Relaxed structures from a DFT study of NH adsorbed on Rh(111) precovered with 6.0 NH per nm²

They can include metastable forms and reference structures, such as a clean host or a free molecule. Learned potentials proposed many of the starting structures, and made any amorphous part.

A slab (H7N7Rh64), relaxed in rev-vdW-DF2 with the first 32 atoms held:
78
Lattice="10.7803 0 0 -5.3901 9.336 0 0 0 22.5" pbc="T T F"
Rh 0 1.556 6
Rh 2.695 1.556 6
Rh 5.39 1.556 6
Rh 8.085 1.556 6
Rh -1.347 3.89 6
Rh 1.347 3.89 6
Rh 4.043 3.89 6
Rh 6.738 3.89 6
Rh -2.695 6.224 6
Rh 0 6.224 6
Rh 2.695 6.224 6
Rh 5.39 6.224 6
Rh -4.043 8.558 6
Rh -1.348 8.558 6
Rh 1.348 8.558 6
Rh 4.043 8.558 6
Rh 1.347 0.778 8.2
Rh 4.043 0.778 8.2
Rh 6.738 0.778 8.2
Rh 9.433 0.778 8.2
Rh 0 3.112 8.2
Rh 2.695 3.112 8.2
Rh 5.39 3.112 8.2
Rh 8.085 3.112 8.2
Rh -1.347 5.446 8.2
Rh 1.347 5.446 8.2
Rh 4.043 5.446 8.2
Rh 6.738 5.446 8.2
Rh -2.695 7.78 8.2
Rh 0 7.78 8.2
Rh 2.695 7.78 8.2
Rh 5.39 7.78 8.2
Rh -4.038 6.998 10.344
Rh -0.001 0.006 10.382
Rh 5.394 0 10.376
Rh -1.349 2.342 10.391
Rh 1.349 2.331 10.365
Rh 4.038 2.338 10.379
Rh 6.733 2.326 10.386
Rh -2.691 4.672 10.366
Rh 0.017 4.664 10.377
Rh 2.696 4.669 10.387
Rh 5.391 4.681 10.353
Rh -1.342 6.995 10.411
Rh 1.344 7 10.357
Rh 4.041 7.006 10.39
Rh -2.698 9.331 10.365
Rh 2.691 9.332 10.352
Rh -1.342 8.605 12.537
Rh 8.101 1.548 12.607
Rh 6.736 3.847 12.562
Rh -1.394 3.934 12.577
Rh 1.398 3.86 12.553
Rh 4.071 3.97 12.625
Rh 2.724 6.211 12.611
Rh 5.364 6.256 12.613
Rh -4.038 8.511 12.562
Rh 1.357 8.543 12.595
Rh 4.029 8.586 12.585
Rh 2.659 1.534 12.734
Rh -0.018 1.573 12.748
Rh -2.71 6.224 12.74
Rh 0.016 6.212 12.73
Rh 5.414 1.555 12.792
N 4.018 0.67 13.904
N 9.364 0.733 13.892
N 1.341 2.448 13.91
N 5.417 3.237 13.875
N -1.346 5.381 13.912
N 1.436 7.042 13.865
N 6.647 7.052 13.876
H 4.002 0.608 14.93
H 9.305 0.698 14.916
H 1.358 2.513 14.935
H 5.435 3.307 14.899
H -1.353 5.328 14.938
H 1.473 7.082 14.89
H 6.579 7.11 14.899

A slab (H7N7Rh64), relaxed in rev-vdW-DF2 with the first 32 atoms held:
78
Lattice="10.7803 0 0 -5.3901 9.336 0 0 0 22.5" pbc="T T F"
Rh 0 1.556 6
Rh 2.695 1.556 6
Rh 5.39 1.556 6
Rh 8.085 1.556 6
Rh -1.347 3.89 6
Rh 1.347 3.89 6
Rh 4.043 3.89 6
Rh 6.738 3.89 6
Rh -2.695 6.224 6
Rh 0 6.224 6
Rh 2.695 6.224 6
Rh 5.39 6.224 6
Rh -4.043 8.558 6
Rh -1.348 8.558 6
Rh 1.348 8.558 6
Rh 4.043 8.558 6
Rh 1.347 0.778 8.2
Rh 4.043 0.778 8.2
Rh 6.738 0.778 8.2
Rh 9.433 0.778 8.2
Rh 0 3.112 8.2
Rh 2.695 3.112 8.2
Rh 5.39 3.112 8.2
Rh 8.085 3.112 8.2
Rh -1.347 5.446 8.2
Rh 1.347 5.446 8.2
Rh 4.043 5.446 8.2
Rh 6.738 5.446 8.2
Rh -2.695 7.78 8.2
Rh 0 7.78 8.2
Rh 2.695 7.78 8.2
Rh 5.39 7.78 8.2
Rh 1.348 7.002 10.331
Rh 6.739 6.995 10.335
Rh 2.69 9.335 10.35
Rh 0.001 0.008 10.38
Rh 5.387 -0.001 10.382
Rh -1.352 2.346 10.382
Rh 1.349 2.331 10.367
Rh 4.041 2.337 10.374
Rh 6.733 2.331 10.41
Rh -2.692 4.668 10.35
Rh 0.02 4.668 10.385
Rh 2.697 4.663 10.397
Rh 5.395 4.676 10.369
Rh -1.349 6.988 10.427
Rh 4.042 7.006 10.385
Rh -2.691 9.331 10.368
Rh -4.041 8.532 12.541
Rh 8.088 1.496 12.593
Rh -1.343 3.943 12.55
Rh 1.373 3.876 12.559
Rh 4.076 3.958 12.615
Rh 0.031 6.216 12.602
Rh 2.733 6.206 12.624
Rh 5.352 6.271 12.625
Rh 1.35 8.543 12.609
Rh -1.345 8.559 12.563
Rh 4.031 8.575 12.584
Rh 2.654 1.535 12.728
Rh -0.021 1.57 12.75
Rh 6.776 3.872 12.699
Rh 5.395 1.542 12.77
Rh -2.674 6.26 12.778
N 1.372 6.999 13.832
N 4.01 0.655 13.898
N 9.366 0.72 13.892
N 1.335 2.451 13.908
N 5.364 3.192 13.89
N -2.595 4.609 13.891
N 6.642 7.102 13.864
H 3.998 0.611 14.924
H 9.305 0.669 14.916
H 1.346 2.512 14.933
H 5.331 3.212 14.917
H -2.566 4.568 14.918
H 1.353 7.009 14.859
H 6.577 7.147 14.889

A slab (H7N7Rh64), relaxed in rev-vdW-DF2 with the first 32 atoms held:
78
Lattice="10.7803 0 0 -5.3901 9.336 0 0 0 22.5" pbc="T T F"
Rh 0 1.556 6
Rh 2.695 1.556 6
Rh 5.39 1.556 6
Rh 8.085 1.556 6
Rh -1.347 3.89 6
Rh 1.347 3.89 6
Rh 4.043 3.89 6
Rh 6.738 3.89 6
Rh -2.695 6.224 6
Rh 0 6.224 6
Rh 2.695 6.224 6
Rh 5.39 6.224 6
Rh -4.043 8.558 6
Rh -1.348 8.558 6
Rh 1.348 8.558 6
Rh 4.043 8.558 6
Rh 1.347 0.778 8.2
Rh 4.043 0.778 8.2
Rh 6.738 0.778 8.2
Rh 9.433 0.778 8.2
Rh 0 3.112 8.2
Rh 2.695 3.112 8.2
Rh 5.39 3.112 8.2
Rh 8.085 3.112 8.2
Rh -1.347 5.446 8.2
Rh 1.347 5.446 8.2
Rh 4.043 5.446 8.2
Rh 6.738 5.446 8.2
Rh -2.695 7.78 8.2
Rh 0 7.78 8.2
Rh 2.695 7.78 8.2
Rh 5.39 7.78 8.2
Rh -0.006 4.667 10.344
Rh 5.396 4.666 10.346
Rh 8.086 0.002 10.409
Rh -1.341 2.333 10.369
Rh 1.348 2.339 10.36
Rh 4.047 2.339 10.363
Rh 6.734 2.332 10.366
Rh -2.694 4.665 10.418
Rh 2.699 4.675 10.397
Rh -1.344 7.001 10.369
Rh 1.347 7.004 10.371
Rh 4.044 7.005 10.376
Rh 6.731 7.002 10.373
Rh -2.693 9.334 10.395
Rh -0.001 9.329 10.367
Rh 5.39 9.331 10.367
Rh 2.691 1.658 12.523
Rh 0.047 1.531 12.557
Rh 5.347 1.529 12.554
Rh 8.08 1.625 12.559
Rh 1.372 3.877 12.62
Rh 4.007 3.872 12.629
Rh -0.001 6.168 12.564
Rh 5.383 6.165 12.563
Rh -2.701 6.283 12.556
Rh 2.685 6.251 12.573
Rh 6.721 3.892 12.745
Rh -4.049 8.563 12.744
Rh -1.348 8.558 12.75
Rh 1.339 8.571 12.723
Rh 4.044 8.568 12.733
Rh -1.337 3.89 12.75
N -0.006 0.113 13.909
N 5.389 0.112 13.908
N 8.079 3.05 13.919
N 0.095 4.704 13.876
N 5.287 4.702 13.877
N -2.703 7.704 13.922
N 2.687 7.707 13.903
H 0 0.182 14.935
H 5.394 0.179 14.933
H 8.074 2.994 14.944
H 0.158 4.759 14.9
H 5.231 4.753 14.902
H -2.71 7.646 14.947
H 2.677 7.662 14.929

A slab (H7N7Rh64), relaxed in rev-vdW-DF2 with the first 32 atoms held:
78
Lattice="10.7803 0 0 -5.3901 9.336 0 0 0 22.5" pbc="T T F"
Rh 0 1.556 6
Rh 2.695 1.556 6
Rh 5.39 1.556 6
Rh 8.085 1.556 6
Rh -1.347 3.89 6
Rh 1.347 3.89 6
Rh 4.043 3.89 6
Rh 6.738 3.89 6
Rh -2.695 6.224 6
Rh 0 6.224 6
Rh 2.695 6.224 6
Rh 5.39 6.224 6
Rh -4.043 8.558 6
Rh -1.348 8.558 6
Rh 1.348 8.558 6
Rh 4.043 8.558 6
Rh 1.347 0.778 8.2
Rh 4.043 0.778 8.2
Rh 6.738 0.778 8.2
Rh 9.433 0.778 8.2
Rh 0 3.112 8.2
Rh 2.695 3.112 8.2
Rh 5.39 3.112 8.2
Rh 8.085 3.112 8.2
Rh -1.347 5.446 8.2
Rh 1.347 5.446 8.2
Rh 4.043 5.446 8.2
Rh 6.738 5.446 8.2
Rh -2.695 7.78 8.2
Rh 0 7.78 8.2
Rh 2.695 7.78 8.2
Rh 5.39 7.78 8.2
Rh 0.01 0.01 10.384
Rh 2.691 0.01 10.389
Rh 5.384 0.005 10.376
Rh 8.09 0.004 10.371
Rh 1.352 2.342 10.385
Rh 4.047 2.332 10.354
Rh 6.743 2.34 10.401
Rh 9.432 2.329 10.369
Rh -2.696 4.67 10.361
Rh -0.015 4.657 10.375
Rh 2.7 4.66 10.364
Rh 5.399 4.668 10.374
Rh -4.04 7.003 10.372
Rh -1.344 6.996 10.37
Rh 1.345 7.008 10.368
Rh 4.038 6.998 10.35
Rh 0.046 1.572 12.581
Rh 2.68 1.594 12.6
Rh 1.34 3.912 12.609
Rh 4.083 3.906 12.603
Rh 6.723 3.965 12.563
Rh 0.049 6.234 12.6
Rh 2.669 6.223 12.612
Rh 5.31 6.208 12.614
Rh -1.343 8.535 12.556
Rh 4.041 8.505 12.557
Rh 1.334 8.578 12.578
Rh 8.106 1.506 12.718
Rh 5.383 1.562 12.723
Rh -1.371 3.882 12.735
Rh -2.656 6.251 12.711
Rh -4.057 8.595 12.778
N 6.728 0.699 13.905
N -1.233 2.253 13.884
N 3.965 2.396 13.866
N 7.984 4.677 13.883
N 1.356 5.449 13.861
N 5.274 7.738 13.873
N -2.589 7.846 13.899
H 6.723 0.637 14.93
H -1.21 2.246 14.911
H 3.931 2.428 14.892
H 7.948 4.63 14.909
H 1.356 5.465 14.887
H 5.209 7.715 14.896
H -2.542 7.843 14.924

A slab (H6N6Rh64), relaxed in rev-vdW-DF2 with the first 32 atoms held:
76
Lattice="10.7803 0 0 -5.3901 9.336 0 0 0 22.5" pbc="T T F"
Rh 0 1.556 6
Rh 2.695 1.556 6
Rh 5.39 1.556 6
Rh 8.085 1.556 6
Rh -1.347 3.89 6
Rh 1.347 3.89 6
Rh 4.043 3.89 6
Rh 6.738 3.89 6
Rh -2.695 6.224 6
Rh 0 6.224 6
Rh 2.695 6.224 6
Rh 5.39 6.224 6
Rh -4.043 8.558 6
Rh -1.348 8.558 6
Rh 1.348 8.558 6
Rh 4.043 8.558 6
Rh 1.347 0.778 8.2
Rh 4.043 0.778 8.2
Rh 6.738 0.778 8.2
Rh 9.433 0.778 8.2
Rh 0 3.112 8.2
Rh 2.695 3.112 8.2
Rh 5.39 3.112 8.2
Rh 8.085 3.112 8.2
Rh -1.347 5.446 8.2
Rh 1.347 5.446 8.2
Rh 4.043 5.446 8.2
Rh 6.738 5.446 8.2
Rh -2.695 7.78 8.2
Rh 0 7.78 8.2
Rh 2.695 7.78 8.2
Rh 5.39 7.78 8.2
Rh -4.039 7.005 10.348
Rh -0.001 0.005 10.382
Rh 2.688 0.001 10.379
Rh -1.347 2.34 10.393
Rh 1.347 2.332 10.366
Rh 4.04 2.333 10.375
Rh 6.737 2.332 10.374
Rh -2.688 4.673 10.352
Rh 0.006 4.665 10.379
Rh 2.688 4.673 10.371
Rh 5.391 4.676 10.357
Rh -1.349 7.001 10.419
Rh 1.34 7.001 10.356
Rh 4.043 7.008 10.396
Rh -0.001 9.327 10.356
Rh 2.695 9.33 10.356
Rh 6.686 3.821 12.517
Rh 4.07 3.972 12.533
Rh 5.411 1.574 12.63
Rh 8.049 1.579 12.618
Rh -1.411 3.935 12.588
Rh 1.388 3.865 12.562
Rh 2.716 6.211 12.614
Rh 5.362 6.204 12.622
Rh -4.05 8.509 12.577
Rh 1.345 8.546 12.598
Rh -1.345 8.63 12.572
Rh 4.025 8.597 12.586
Rh -0.017 1.573 12.731
Rh 2.689 1.565 12.741
Rh -2.718 6.231 12.745
Rh 0.004 6.218 12.729
N 4.115 0.776 13.884
N 9.34 0.764 13.873
N 1.336 2.442 13.906
N -1.359 5.384 13.912
N 1.432 7.043 13.858
N 6.628 7.036 13.876
H 4.158 0.737 14.909
H 9.293 0.727 14.897
H 1.341 2.511 14.931
H -1.366 5.329 14.937
H 1.49 7.09 14.883
H 6.567 7.082 14.9
